Relaxed structures from a DFT study of these cases:
- an O vacancy near the interface of amorphous HfO2 on amorphous In2O3
- an O vacancy with added 2 H near the interface of amorphous HfO2 on amorphous In2O3

They can include metastable forms and reference structures, such as a clean host or a free molecule. Learned potentials proposed many of the starting structures, and made any amorphous part.

A periodic cell (H2Hf40In52O157, charge +3, net moment 1 μB), relaxed in r2SCAN:
251
Lattice="11 0 0 0 11 0 0 0 26.2338" pbc="T T T"
O 10.885 9.48 0.01
Hf 5.57 5.475 0.339
O 9.526 7.164 0.322
Hf 7.715 8.114 0.258
O 5.806 9.447 0.284
O 10.963 4.551 0.42
O 3.867 6.426 0.51
O 1.047 0.838 0.554
In 9.818 0.213 0.664
In 1.776 5.678 0.652
O 7.718 0.852 0.753
O 2.704 3.673 0.987
O 2.768 9.713 1.097
In 5.71 0.334 1.406
In 0.747 2.883 1.387
In 4.232 8.277 1.383
O 3.773 1.283 1.593
O 6.493 7.136 1.625
O 8.655 9.353 1.688
O 9.887 1.981 1.905
In 10.737 8.341 1.91
In 7.913 2.861 2.054
O 5.57 4.599 2.113
O 1.559 7.306 2.083
In 2.112 0.172 2.452
O 6.089 2.014 2.65
In 4.178 3.074 2.706
O 1.004 4.812 2.89
O 8.207 4.692 3.148
O 0.191 10.211 3.064
O 1.358 1.983 3.286
O 5.615 10.2 3.279
O 4.267 7.511 3.386
In 7.491 9.24 3.367
In 6.423 5.988 3.458
In 10.132 5.37 3.608
In 2.357 6.471 3.806
O 10.078 7.489 3.773
In 10.286 1.466 3.938
O 8.243 1.985 4.104
O 3.49 4.541 4.175
O 7.183 7.6 4.489
O 2.669 10.589 4.512
In 6.323 0.983 4.593
In 1.569 3.635 4.648
O 4.327 2.034 4.669
O 10.42 3.469 4.795
In 4.226 9.086 4.823
In 0.777 9.604 5.026
O 7.867 10.444 5.007
O 2.232 8.076 5.299
In 8.227 3.671 5.396
O 6.354 5.075 5.42
O 1.288 5.614 5.586
O 10.723 0.497 5.712
O 9.198 5.537 5.685
In 8.963 7.569 5.655
In 4.759 3.757 5.833
In 3.18 0.909 6.145
O 6.672 2.466 6.219
O 5.087 10.759 6.199
O 1.826 2.6 6.448
O 10.388 8.924 6.514
O 4.611 7.967 6.612
In 9.004 10.595 6.69
In 10.746 4.951 6.969
In 2.599 6.764 7.002
In 6.002 6.405 7.112
O 7.571 7.946 7.19
O 4.158 5.248 7.278
In 0.317 1.643 7.543
O 4.191 2.383 7.504
O 9.672 3.152 7.515
O 1.889 10.939 7.659
In 5.723 9.412 7.819
In 6.005 1.438 7.884
O 7.412 10.836 8.118
O 1.512 5.059 8.172
O 10.084 6.495 8.284
O 10.138 0.14 8.424
In 2.949 3.676 8.55
O 7.263 5.247 8.635
In 0.408 9.321 8.576
O 1.797 7.739 8.699
O 4.729 0.022 9.081
In 8.274 7.217 9.059
O 5.875 7.757 9.09
O 1.48 2.239 9.392
In 8.659 3.578 9.353
In 2.674 0.436 9.626
O 6.609 2.503 9.606
In 0.621 6.1 9.724
O 9.565 8.882 9.7
In 8.66 10.871 9.992
H 3.098 7.772 10.09
O 3.986 4.297 10.226
O 10.312 4.499 10.201
In 5.974 4.606 10.174
O 1.305 10.093 10.453
O 9.297 1.888 10.66
In 5.599 0.967 10.883
O 6.707 10.136 10.938
O 3.435 7.755 11.023
In 0.316 2.908 11.09
In 5.737 8.188 11.101
O 7.831 7.369 11.186
O 3.611 1.266 11.363
O 7.675 4.349 11.416
O 1.627 4.805 11.546
O 0.432 7.231 11.473
O 5.574 6.119 11.69
In 9.607 8.284 11.801
In 3.573 5.51 11.983
In 1.828 8.796 11.97
O 9.063 10.324 12.057
In 8.306 2.684 12.473
O 6.704 1.336 12.572
O 0.96 1.603 12.747
In 7.468 5.948 12.787
O 10.248 3.68 12.939
In 0.128 5.546 12.903
In 3.049 2.387 13.034
O 5.584 8.867 13.146
O 4.453 3.909 13.228
In 7.176 10.359 13.184
In 10.506 10.998 13.337
O 9.357 6.785 13.402
O 0.141 8.997 13.377
O 3.405 6.586 13.854
O 9.3 1.565 14.026
O 1.665 3.907 14.204
O 7.337 3.601 14.307
O 3.69 1.124 14.564
Hf 0.188 2.62 14.605
O 6.235 6.164 14.569
O 8.7 9.274 14.605
In 2.356 10.483 14.648
O 0.644 6.394 14.786
Hf 4.787 7.941 14.758
Hf 5.484 4.17 14.936
O 6.964 0.325 15.143
O 0.571 0.463 15.134
H 1.773 8.035 15.073
Hf 10.274 7.96 15.114
Hf 2.391 5.494 15.455
Hf 8.042 2.136 15.648
O 1.377 8.708 15.649
O 4.061 9.71 15.594
O 9.765 3.551 15.707
O 3.644 3.931 15.941
O 6.383 8.416 15.861
Hf 4.986 0.588 16.134
O 9.089 6.414 16.178
O 5.963 2.513 16.267
O 3.416 7.151 16.339
Hf 8.084 9.993 16.474
O 9.228 0.728 16.577
O 1.003 2.384 16.57
Hf 7.16 6.773 16.625
O 5.817 5.202 16.791
O 10.031 9.16 16.8
Hf 9.421 4.662 17.306
O 1.688 5.026 17.287
Hf 0.197 0.718 17.399
O 6.235 10.615 17.439
O 3.669 1.044 17.541
O 8.115 3.126 17.523
Hf 2.612 3.143 17.635
Hf 2.296 8.274 17.62
O 7.873 8.287 17.832
O 1.498 10.225 17.875
Hf 6.337 3.858 18.125
O 0.555 7.383 18.094
O 7.719 5.525 18.337
O 4.462 3.295 18.569
O 10.631 4.371 18.787
Hf 9.901 8.575 18.841
O 8.502 10.34 18.77
O 1.581 1.649 18.917
O 10.166 1.471 19.033
O 3.353 9.092 19.14
Hf 6.583 9.641 19.139
O 2.978 6.58 19.236
Hf 2.998 0.139 19.372
Hf 1.142 5.771 19.388
O 5.858 7.79 19.353
O 2.2 3.927 19.592
O 9.065 7.17 19.944
O 5.037 10.749 19.913
Hf 0.284 2.857 20.142
O 6.134 4.418 20.129
Hf 7.159 6.363 20.289
O 10.483 9.855 20.268
Hf 8.983 0.54 20.425
Hf 4.025 7.639 20.496
O 7.241 1.764 20.582
Hf 4.14 3.55 20.553
O 0.507 7.39 20.632
O 3.66 1.63 20.82
O 7.243 10.182 21.05
O 0.308 4.85 21.164
O 1.949 10.678 21.173
O 9.631 2.413 21.332
O 8.472 5.07 21.292
O 5.452 6.636 21.489
Hf 5.7 0.714 21.596
Hf 0.85 9.057 21.751
Hf 7.483 3.44 21.856
O 3.251 4.716 21.906
Hf 9.922 6.478 21.878
O 1.144 2.417 21.962
O 7.801 7.514 22.026
O 2.788 8.02 22.013
O 5.41 2.775 22.167
O 9.344 0.072 22.382
O 10.013 8.469 22.656
O 4.278 10.857 22.723
Hf 2.516 1.01 22.8
Hf 8.072 9.509 22.903
Hf 1.36 4.388 23.004
O 6.463 4.772 23.155
O 0.694 6.406 23.163
Hf 10.257 1.718 23.301
Hf 6.463 6.789 23.42
O 6.807 0.294 23.498
O 8.253 2.761 23.539
Hf 4.449 4.378 23.613
O 6.161 8.818 23.623
O 0.844 0.53 23.8
O 3.016 2.795 23.766
O 1.158 8.978 23.834
O 9.266 6.224 23.929
O 10.809 3.591 23.991
O 4.558 6.42 23.966
Hf 2.608 7.263 24.023
O 2.535 5.178 24.463
Hf 5.025 10.261 24.56
Hf 10.468 7.834 24.727
O 8.572 8.964 24.814
O 3.158 0.428 24.85
O 3.508 8.89 24.927
O 9.374 1.071 25.028
Hf 7.444 1.735 25.124
In 9.417 4.648 25.296
O 6.902 6.531 25.418
O 5 3.864 25.497
Hf 1.771 10.112 25.537
O 5.497 1.095 25.578
O 1.256 7.27 25.607
In 3.559 2.24 25.87
O 7.844 3.557 26.196

A periodic cell (H2Hf40In52O157, charge +4), relaxed in r2SCAN:
251
Lattice="11 0 0 0 11 0 0 0 26.2338" pbc="T T T"
O 10.879 9.479 0.005
Hf 5.572 5.47 0.345
O 9.522 7.157 0.315
Hf 7.711 8.114 0.261
O 5.805 9.444 0.277
O 10.967 4.556 0.419
O 1.045 0.836 0.549
O 3.87 6.426 0.505
In 9.815 0.21 0.675
In 1.78 5.679 0.655
O 7.714 0.856 0.759
O 2.706 3.674 0.986
O 2.77 9.711 1.093
In 5.706 0.329 1.409
In 0.746 2.883 1.383
In 4.232 8.273 1.39
O 3.771 1.28 1.59
O 6.492 7.136 1.625
O 8.654 9.351 1.684
O 9.887 1.985 1.904
In 10.737 8.336 1.906
In 7.909 2.858 2.057
O 5.567 4.595 2.116
O 1.564 7.308 2.083
In 2.112 0.168 2.449
O 6.085 2.009 2.654
In 4.176 3.069 2.706
O 0.998 4.809 2.886
O 0.187 10.208 3.048
O 8.197 4.687 3.152
O 1.356 1.98 3.28
O 5.608 10.186 3.271
O 4.271 7.495 3.39
In 7.489 9.232 3.363
In 6.399 5.992 3.463
In 10.125 5.372 3.599
In 2.354 6.465 3.806
O 10.08 7.493 3.775
In 10.288 1.472 3.939
O 8.244 1.977 4.102
O 3.49 4.534 4.173
O 7.178 7.598 4.491
O 2.664 10.574 4.502
In 6.317 0.972 4.588
In 1.574 3.628 4.638
O 4.32 2.021 4.665
O 10.424 3.474 4.808
In 4.221 9.073 4.825
In 0.767 9.588 5.004
O 7.857 10.438 5.001
O 2.225 8.069 5.303
In 8.2 3.676 5.368
O 6.336 5.069 5.418
O 1.289 5.61 5.575
O 10.73 0.487 5.701
O 9.18 5.531 5.667
In 8.953 7.561 5.659
In 4.749 3.74 5.833
In 3.175 0.894 6.133
O 6.663 2.461 6.211
O 5.083 10.742 6.194
O 1.829 2.588 6.437
O 10.378 8.921 6.507
O 4.598 7.948 6.617
In 9.004 10.606 6.673
In 10.737 4.91 6.921
In 2.588 6.753 7.002
In 5.987 6.386 7.114
O 7.551 7.932 7.193
O 4.148 5.229 7.287
In 0.325 1.635 7.536
O 4.186 2.357 7.509
O 9.674 3.123 7.512
O 1.894 10.923 7.655
In 5.735 9.394 7.805
In 6.008 1.423 7.875
O 1.502 5.031 8.142
O 7.419 10.828 8.107
O 10.06 6.454 8.242
O 10.146 0.131 8.41
In 2.955 3.669 8.546
In 0.399 9.317 8.535
O 7.251 5.234 8.635
O 1.773 7.72 8.718
In 8.273 7.194 9.047
O 5.85 7.75 9.1
O 4.748 10.998 9.084
In 8.651 3.554 9.334
O 1.494 2.227 9.392
In 2.697 0.432 9.605
O 6.613 2.489 9.601
In 0.581 6.049 9.676
O 9.561 8.861 9.688
In 8.684 10.862 9.975
H 3.164 7.765 10.077
O 3.984 4.266 10.239
O 10.295 4.465 10.203
In 5.97 4.594 10.177
O 1.288 10.12 10.433
O 9.302 1.872 10.652
In 5.62 0.943 10.872
O 6.763 10.127 10.939
O 3.438 7.781 11.029
In 0.323 2.89 11.082
In 5.76 8.177 11.105
O 7.817 7.328 11.179
O 3.63 1.202 11.372
O 7.667 4.334 11.421
O 0.306 7.16 11.418
O 1.613 4.822 11.543
O 5.555 6.103 11.704
In 9.553 8.283 11.801
In 1.709 8.661 11.774
In 3.567 5.461 12.004
O 9.134 10.33 12.052
In 8.314 2.662 12.456
O 6.699 1.331 12.576
O 0.97 1.616 12.75
In 7.46 5.92 12.797
O 10.238 3.672 12.941
In 0.099 5.534 12.894
In 3.061 2.283 13.057
O 5.615 8.877 13.13
In 7.232 10.364 13.158
O 4.414 3.874 13.258
O 0.327 8.996 13.323
In 10.6 10.971 13.336
O 9.347 6.816 13.418
O 3.381 6.647 13.833
O 9.316 1.55 14.019
O 1.663 3.91 14.224
O 7.34 3.626 14.292
O 3.682 1.122 14.647
Hf 0.177 2.633 14.596
O 6.215 6.165 14.574
O 8.811 9.327 14.57
Hf 4.812 7.965 14.74
O 0.633 6.383 14.769
Hf 5.481 4.173 14.937
H 1.872 8.202 14.979
O 7.003 0.321 15.116
Hf 10.321 7.96 15.11
O 0.489 0.504 15.171
Hf 2.39 5.509 15.425
Hf 8.069 2.165 15.627
O 4.123 9.705 15.592
O 9.768 3.561 15.714
O 1.413 8.709 15.663
In 2.342 10.791 15.655
O 6.47 8.439 15.794
O 3.648 3.955 15.961
Hf 5.108 0.6 16.083
O 9.094 6.434 16.181
O 5.987 2.517 16.25
O 3.463 7.135 16.346
Hf 8.112 9.977 16.457
O 9.193 0.75 16.612
O 0.993 2.37 16.605
Hf 7.163 6.781 16.624
O 5.824 5.2 16.798
O 10.039 9.148 16.805
Hf 9.419 4.684 17.316
O 1.683 5.046 17.268
O 3.608 0.961 17.418
O 6.283 10.636 17.437
Hf 0.092 0.779 17.481
O 8.114 3.148 17.514
Hf 2.606 3.181 17.624
Hf 2.322 8.185 17.634
O 1.534 10.279 17.707
O 7.862 8.299 17.833
Hf 6.334 3.855 18.129
O 0.544 7.378 18.09
O 7.722 5.538 18.343
O 4.468 3.203 18.561
O 10.635 4.391 18.79
O 8.534 10.341 18.782
Hf 9.901 8.574 18.852
O 1.566 1.646 18.953
O 10.111 1.554 19.062
O 3.285 9.117 19.147
Hf 6.603 9.652 19.137
O 2.964 6.617 19.202
O 5.84 7.817 19.345
Hf 3.009 0.163 19.396
Hf 1.129 5.778 19.401
O 2.214 3.951 19.578
O 5.039 10.759 19.893
O 9.042 7.195 19.956
O 6.102 4.436 20.114
Hf 0.283 2.883 20.18
O 10.544 9.889 20.22
Hf 7.143 6.375 20.294
Hf 8.966 0.558 20.451
Hf 4.017 7.66 20.495
O 7.243 1.779 20.587
Hf 4.145 3.551 20.551
O 0.49 7.394 20.626
O 3.665 1.629 20.827
O 7.246 10.197 21.047
O 0.307 4.852 21.168
O 1.964 10.685 21.172
O 8.462 5.076 21.278
O 9.634 2.422 21.366
O 5.435 6.657 21.48
Hf 5.698 0.72 21.604
Hf 0.854 9.064 21.749
Hf 7.482 3.45 21.874
O 3.247 4.714 21.9
Hf 9.907 6.486 21.887
O 1.157 2.428 21.97
O 7.788 7.516 22.032
O 2.775 8.025 22.004
O 5.409 2.78 22.164
O 9.352 0.067 22.381
O 10.008 8.477 22.641
O 4.278 10.857 22.72
Hf 2.518 1.016 22.813
Hf 8.065 9.513 22.913
Hf 1.358 4.393 23.019
O 6.453 4.787 23.139
O 0.691 6.411 23.159
Hf 10.252 1.72 23.326
Hf 6.449 6.8 23.429
O 6.806 0.304 23.49
O 8.245 2.773 23.552
Hf 4.443 4.385 23.615
O 6.154 8.829 23.617
O 0.842 0.534 23.8
O 3.016 2.8 23.771
O 1.152 8.983 23.83
O 9.265 6.227 23.925
O 10.806 3.594 24.001
O 4.545 6.428 23.954
Hf 2.6 7.27 24.026
O 2.534 5.183 24.467
Hf 5.019 10.263 24.566
Hf 10.466 7.84 24.727
O 3.156 0.432 24.848
O 8.567 8.962 24.811
O 3.503 8.895 24.919
O 9.363 1.064 25.034
Hf 7.437 1.743 25.137
In 9.414 4.665 25.311
O 6.897 6.532 25.416
O 5.006 3.865 25.49
Hf 1.766 10.115 25.543
O 5.495 1.095 25.578
O 1.252 7.273 25.607
In 3.562 2.242 25.874
O 7.84 3.564 26.203

A periodic cell (H2Hf40In52O157, charge +2), relaxed in r2SCAN:
251
Lattice="11 0 0 0 11 0 0 0 26.2338" pbc="T T T"
O 10.893 9.485 0.015
Hf 7.729 8.121 0.247
Hf 5.55 5.491 0.328
O 9.535 7.165 0.312
O 5.829 9.462 0.276
O 10.978 4.557 0.407
O 3.858 6.45 0.529
O 1.063 0.841 0.562
In 1.779 5.691 0.646
In 9.838 0.226 0.65
O 7.734 0.854 0.749
O 2.715 3.68 0.998
O 2.782 9.698 1.114
In 5.726 0.346 1.398
In 0.756 2.898 1.402
In 4.284 8.294 1.405
O 3.783 1.283 1.596
O 6.478 7.177 1.636
O 8.661 9.348 1.691
O 9.896 1.988 1.899
In 10.726 8.348 1.916
In 7.923 2.871 2.049
O 5.572 4.616 2.105
O 1.525 7.293 2.096
In 2.118 0.171 2.453
O 6.096 2.027 2.643
In 4.181 3.085 2.702
O 1 4.8 2.892
O 8.224 4.709 3.112
O 0.19 10.219 3.075
O 1.365 1.982 3.294
O 5.615 10.199 3.264
O 4.254 7.524 3.401
In 7.485 9.228 3.362
In 6.456 5.975 3.453
In 10.136 5.372 3.619
In 2.355 6.477 3.81
O 10.057 7.492 3.776
In 10.286 1.457 3.928
O 8.243 1.995 4.103
O 3.488 4.544 4.177
O 7.172 7.597 4.498
O 2.668 10.596 4.514
In 6.327 0.986 4.587
O 4.335 2.036 4.664
In 1.563 3.64 4.656
O 10.417 3.46 4.781
In 4.221 9.092 4.835
In 0.776 9.619 5.042
O 7.866 10.444 4.997
O 2.224 8.083 5.303
In 8.261 3.643 5.45
O 6.375 5.063 5.422
O 1.275 5.619 5.587
O 10.707 0.502 5.712
O 9.206 5.535 5.691
In 8.958 7.569 5.661
In 4.769 3.759 5.827
In 3.179 0.918 6.146
O 6.678 2.449 6.228
O 5.081 10.754 6.195
O 1.82 2.611 6.453
O 10.379 8.929 6.516
O 4.606 7.968 6.623
In 8.988 10.591 6.696
In 10.742 4.984 7.007
In 2.598 6.771 7.004
In 6.002 6.405 7.112
O 7.567 7.945 7.192
O 4.156 5.252 7.262
In 0.306 1.644 7.537
O 4.191 2.393 7.493
O 9.643 3.171 7.49
O 1.88 10.951 7.639
In 5.704 9.412 7.839
In 5.993 1.434 7.893
O 7.396 10.83 8.126
O 1.513 5.082 8.184
O 10.084 6.532 8.307
O 10.119 0.151 8.421
In 2.939 3.679 8.54
O 7.253 5.249 8.636
In 0.388 9.319 8.593
O 1.796 7.753 8.683
O 4.708 0.025 9.076
In 8.253 7.23 9.078
O 5.882 7.757 9.103
O 1.467 2.248 9.371
In 8.644 3.584 9.357
In 2.649 0.437 9.625
O 6.589 2.502 9.61
O 9.539 8.899 9.707
In 0.638 6.134 9.752
In 8.641 10.878 10.006
H 3.087 7.756 10.101
O 3.972 4.328 10.207
O 10.317 4.507 10.156
In 5.963 4.605 10.182
O 1.288 10.086 10.43
O 9.285 1.898 10.642
In 5.579 0.966 10.895
O 6.667 10.128 10.948
O 3.432 7.738 11.027
In 0.313 2.93 11.075
In 5.707 8.185 11.125
O 7.818 7.382 11.201
O 3.595 1.303 11.341
O 7.674 4.344 11.404
O 1.613 4.821 11.529
O 0.473 7.279 11.494
O 5.572 6.114 11.699
In 9.605 8.287 11.806
In 3.561 5.52 11.982
In 1.891 8.9 12.045
O 9.028 10.352 12.071
In 8.302 2.677 12.471
O 6.697 1.333 12.573
O 0.956 1.627 12.697
In 7.46 5.937 12.793
O 10.241 3.684 12.922
In 0.126 5.56 12.899
In 3.051 2.394 13.045
O 4.471 3.9 13.201
O 5.55 8.877 13.191
In 7.159 10.351 13.202
In 10.542 0.007 13.304
O 9.339 6.727 13.39
O 10.936 8.96 13.389
O 3.422 6.509 13.89
O 9.292 1.552 14.016
O 1.673 3.892 14.182
O 7.324 3.599 14.302
In 2.428 10.432 14.357
O 3.749 1.108 14.54
Hf 0.184 2.616 14.582
O 6.238 6.174 14.576
O 8.547 9.16 14.67
O 0.623 6.358 14.801
Hf 4.734 7.936 14.791
Hf 5.466 4.168 14.933
H 1.685 8.04 14.963
O 0.638 0.502 15.076
Hf 10.231 7.952 15.09
O 6.938 0.315 15.157
Hf 2.373 5.48 15.467
O 1.298 8.718 15.54
Hf 8.023 2.134 15.639
O 9.757 3.535 15.703
O 3.918 9.686 15.725
O 3.631 3.907 15.928
O 6.241 8.386 15.975
Hf 4.947 0.563 16.143
O 9.087 6.386 16.193
O 5.952 2.511 16.268
O 3.39 7.122 16.341
Hf 8.076 9.995 16.489
O 9.225 0.719 16.553
O 0.995 2.427 16.56
Hf 7.148 6.764 16.616
O 5.809 5.197 16.788
O 10.04 9.159 16.794
Hf 0.193 0.758 17.346
Hf 9.421 4.646 17.308
O 1.742 5.032 17.341
Hf 2.308 8.457 17.422
O 8.11 3.112 17.521
O 6.242 10.631 17.467
O 3.691 1.067 17.58
Hf 2.62 3.122 17.65
O 7.886 8.282 17.823
O 1.51 10.311 17.816
Hf 6.335 3.857 18.12
O 0.708 7.456 18.107
O 7.712 5.518 18.334
O 4.46 3.33 18.565
O 10.653 4.398 18.785
Hf 9.95 8.573 18.827
O 8.523 10.325 18.774
O 1.568 1.633 18.91
O 10.157 1.491 19.009
O 3.261 9.013 19.12
Hf 6.6 9.619 19.136
Hf 2.98 0.114 19.372
Hf 1.237 5.786 19.378
O 5.873 7.771 19.351
O 3.158 6.286 19.536
O 2.181 3.864 19.615
O 9.093 7.165 19.924
O 4.999 10.65 19.939
Hf 0.285 2.87 20.127
O 6.147 4.417 20.137
Hf 7.176 6.362 20.28
O 10.518 9.858 20.251
Hf 8.993 0.543 20.405
Hf 4.132 3.585 20.546
Hf 4.061 7.642 20.522
O 7.236 1.754 20.564
O 0.534 7.389 20.628
O 3.695 1.631 20.783
O 7.247 10.185 21.042
O 0.332 4.862 21.167
O 1.965 10.683 21.18
O 9.626 2.421 21.321
O 8.481 5.072 21.296
O 5.496 6.644 21.524
Hf 5.686 0.71 21.569
Hf 0.876 9.05 21.747
Hf 7.484 3.434 21.84
Hf 9.944 6.478 21.856
O 1.139 2.413 21.968
O 3.246 4.677 21.958
O 7.83 7.526 22.013
O 2.808 8.023 22.046
O 5.41 2.776 22.164
O 9.355 0.073 22.363
O 10.036 8.474 22.647
O 4.281 10.871 22.73
Hf 2.514 1.016 22.812
Hf 8.083 9.512 22.89
Hf 1.363 4.394 23.012
O 6.483 4.753 23.173
O 0.687 6.41 23.186
Hf 10.263 1.722 23.284
Hf 6.513 6.772 23.422
O 6.811 0.285 23.49
O 8.255 2.742 23.52
Hf 4.467 4.365 23.623
O 6.18 8.803 23.631
O 0.848 0.534 23.804
O 3.018 2.784 23.799
O 1.176 8.982 23.836
O 9.249 6.234 23.916
O 10.801 3.593 23.989
O 4.597 6.4 24.004
Hf 2.638 7.264 24.031
O 2.539 5.184 24.48
Hf 5.044 10.263 24.551
Hf 10.483 7.834 24.713
O 8.589 8.967 24.805
O 3.164 0.412 24.863
O 3.534 8.884 24.933
O 9.382 1.063 25.014
Hf 7.457 1.731 25.111
In 9.422 4.661 25.292
O 6.921 6.523 25.44
O 4.999 3.86 25.517
Hf 1.791 10.088 25.549
O 5.507 1.099 25.572
O 1.276 7.299 25.612
In 3.555 2.231 25.878
O 7.866 3.546 26.183

A periodic cell (H2Hf40In52O157, charge +4), relaxed in HSE06:
251
Lattice="11 0 0 0 11 0 0 0 26.2338" pbc="T T T"
O 10.849 9.56 0.082
Hf 5.328 5.626 0.297
O 5.817 9.561 0.255
O 10.986 4.577 0.354
O 9.534 7.291 0.428
Hf 7.722 8.226 0.413
O 1.041 0.882 0.55
In 9.831 0.332 0.576
O 7.747 0.823 0.609
O 3.685 6.659 0.572
In 1.646 5.81 0.901
O 2.712 3.774 0.961
O 2.802 9.752 1.236
In 5.719 0.438 1.338
In 0.765 2.945 1.369
O 3.753 1.367 1.548
In 4.34 8.407 1.587
O 9.889 2.037 1.843
O 6.335 7.421 1.779
O 8.607 9.424 1.823
In 7.946 2.964 2
O 5.445 4.762 2.067
In 10.637 8.482 2.054
O 1.412 7.429 2.272
In 2.128 0.261 2.511
O 6.101 2.135 2.517
In 4.146 3.172 2.661
O 8.201 4.828 2.945
O 0.954 4.88 2.865
O 0.176 10.327 3.156
O 5.546 10.286 3.159
O 1.346 2.063 3.261
In 6.468 5.982 3.436
In 7.323 9.235 3.413
O 4.119 7.626 3.533
In 10.074 5.391 3.6
O 9.955 7.477 3.8
In 10.254 1.475 3.867
O 8.228 2.086 4.022
In 2.267 6.598 3.955
O 3.414 4.586 4.18
In 6.303 1.067 4.461
O 7.098 7.596 4.534
O 2.638 10.646 4.497
O 4.334 2.095 4.569
In 1.511 3.706 4.649
O 10.39 3.488 4.693
O 7.785 10.54 4.933
In 4.106 9.136 4.957
In 0.769 9.758 5.152
O 6.327 5.071 5.382
In 8.296 3.591 5.52
O 2.124 8.169 5.491
O 1.238 5.656 5.635
In 8.903 7.536 5.641
O 10.607 0.561 5.686
O 9.175 5.503 5.7
In 4.72 3.811 5.779
In 3.169 1.006 6.053
O 6.654 2.447 6.129
O 5.045 10.761 6.117
O 1.753 2.664 6.444
O 10.277 8.947 6.483
In 8.896 10.622 6.627
O 4.533 7.966 6.679
In 10.705 4.978 7.04
In 5.942 6.399 7.051
In 2.547 6.797 7.149
O 7.523 7.9 7.157
O 4.107 5.256 7.298
O 4.179 2.421 7.381
O 9.59 3.138 7.424
O 1.868 10.974 7.413
In 0.279 1.586 7.515
In 5.954 1.367 7.711
In 5.703 9.382 7.81
O 7.353 10.786 8.062
O 1.476 5.077 8.214
O 10.05 0.083 8.344
O 10.024 6.502 8.351
In 2.86 3.612 8.461
O 7.161 5.175 8.547
In 0.148 9.155 8.502
O 1.633 7.703 8.844
O 4.708 0.006 8.899
In 8.136 7.132 9.02
O 5.853 7.728 9.055
O 1.48 2.148 9.338
In 8.572 3.433 9.319
In 2.649 0.317 9.401
O 6.567 2.418 9.425
In 0.517 6.003 9.822
O 9.413 8.799 9.753
O 10.295 4.286 10.033
In 5.828 4.514 10.006
In 8.678 10.771 9.999
O 1.095 10.179 10.115
O 3.913 3.882 10.239
O 9.23 1.73 10.614
In 5.673 0.899 10.674
O 6.762 10.091 10.86
In 0.376 2.859 11.091
O 7.634 7.16 11.095
In 5.683 8.109 11.067
O 3.703 0.711 11.266
O 7.517 4.136 11.265
O 3.722 8.961 11.274
In 1.688 8.755 11.414
O 1.487 4.878 11.501
O 5.27 6.009 11.471
H 3.834 9.916 11.47
O 0.292 7.251 11.552
In 9.361 8.031 11.824
In 3.477 5.088 12.036
O 9.041 10.003 12.322
In 8.345 2.554 12.408
O 6.629 1.296 12.476
In 7.334 5.675 12.649
O 1.238 1.788 12.741
O 10.234 3.542 12.836
In 3.287 1.847 12.906
In 0.015 5.47 13.076
In 7.071 10.361 13.077
O 4.373 3.566 13.214
O 9.165 6.463 13.191
O 5.783 8.709 13.185
O 1.197 9.619 13.2
O 3.296 6.488 13.701
In 10.41 10.535 13.796
O 9.408 1.384 13.934
O 7.358 3.494 14.165
O 1.461 4.122 14.265
O 5.983 5.905 14.252
O 3.858 0.608 14.446
Hf 0.287 2.518 14.524
Hf 4.832 7.554 14.571
In 2.319 10.17 14.822
Hf 5.476 3.977 14.902
O 0.502 6.441 14.878
O 7.189 0.075 15.112
O 9.467 9.149 15.066
O 0.708 0.448 15.233
Hf 2.306 5.603 15.382
Hf 8.104 2.044 15.503
O 9.761 3.352 15.61
O 4.086 9.4 15.775
O 3.637 3.976 15.875
O 6.437 8.057 15.865
O 5.989 2.277 16.037
O 1.487 8.526 15.958
Hf 5.129 0.374 16.054
Hf 10.559 7.753 16.105
O 3.752 6.901 16.248
O 9.185 5.987 16.264
H 6.158 8.821 16.427
O 1.1 2.45 16.546
O 9.362 0.807 16.579
O 6.12 4.997 16.683
Hf 8.44 10.066 16.69
Hf 7.409 6.657 17.02
Hf 9.482 4.333 17.311
O 1.796 5.16 17.308
O 6.345 10.2 17.323
Hf 0.397 0.636 17.431
O 3.861 1.062 17.361
O 8.782 8.133 17.372
Hf 2.932 8.411 17.356
O 10.498 9.77 17.426
O 8.051 2.897 17.459
Hf 2.665 3.27 17.535
O 1.971 10.27 17.884
O 0.192 7.219 18.035
Hf 6.423 3.788 18.186
O 7.91 5.245 18.497
O 4.517 3.244 18.564
O 6.58 7.528 18.642
O 10.775 4.33 18.77
O 4.187 9.273 18.788
O 1.748 1.693 18.913
O 8.331 10.178 18.902
O 10.279 1.472 19.008
O 2.781 7.147 19.139
Hf 10.095 8.654 19.133
Hf 3.256 0.267 19.175
Hf 1.139 5.906 19.281
Hf 6.318 9.527 19.292
O 2.291 4.078 19.545
O 5.248 0.194 19.8
Hf 0.4 2.899 20.075
O 6.018 4.612 20.127
O 8.904 7.369 20.051
Hf 8.968 0.6 20.354
Hf 7.083 6.523 20.382
Hf 4.12 3.638 20.518
O 10.539 10.134 20.465
O 7.278 1.954 20.564
O 0.391 7.662 20.616
Hf 3.566 8.266 20.598
O 2.461 10.03 20.749
O 5.493 7.939 20.792
O 3.631 1.701 20.92
O 0.373 5.072 21.11
O 7.139 10.262 21.116
O 9.739 2.464 21.251
O 8.527 5.185 21.259
Hf 5.771 0.862 21.624
Hf 7.467 3.615 21.799
O 1.262 2.644 21.933
O 3.32 4.869 21.86
Hf 9.871 6.628 21.887
Hf 0.819 9.339 21.979
O 7.759 7.58 22.139
O 5.448 2.916 22.209
O 2.594 7.924 22.286
O 9.149 0.24 22.351
O 6.341 5.211 22.735
O 4.313 10.961 22.721
O 0.841 0.328 22.842
Hf 2.657 1.224 22.77
O 9.972 8.605 22.756
Hf 1.329 4.574 22.926
Hf 8.011 9.612 22.917
Hf 10.294 1.775 23.118
O 0.447 6.446 23.326
O 6.803 0.336 23.54
O 8.21 2.906 23.468
Hf 4.467 4.566 23.562
O 6.135 8.848 23.682
O 3.078 2.905 23.79
Hf 6.763 6.889 23.775
O 10.836 3.616 23.904
O 9.015 6.267 23.99
O 1.109 9.044 24.053
O 2.606 5.312 24.313
O 4.761 6.503 24.255
Hf 2.632 7.36 24.258
Hf 5.036 10.303 24.568
O 2.929 0.531 24.796
Hf 10.421 7.867 24.823
O 8.44 8.89 24.843
O 9.47 1.139 24.885
O 3.525 9.015 25.024
Hf 7.483 1.764 25.056
In 9.458 4.61 25.224
O 5.03 3.978 25.434
O 5.451 1.188 25.518
O 6.978 6.491 25.735
O 1.211 7.289 25.723
In 3.584 2.332 25.842
Hf 1.812 10.119 25.757
O 7.945 3.497 26.133
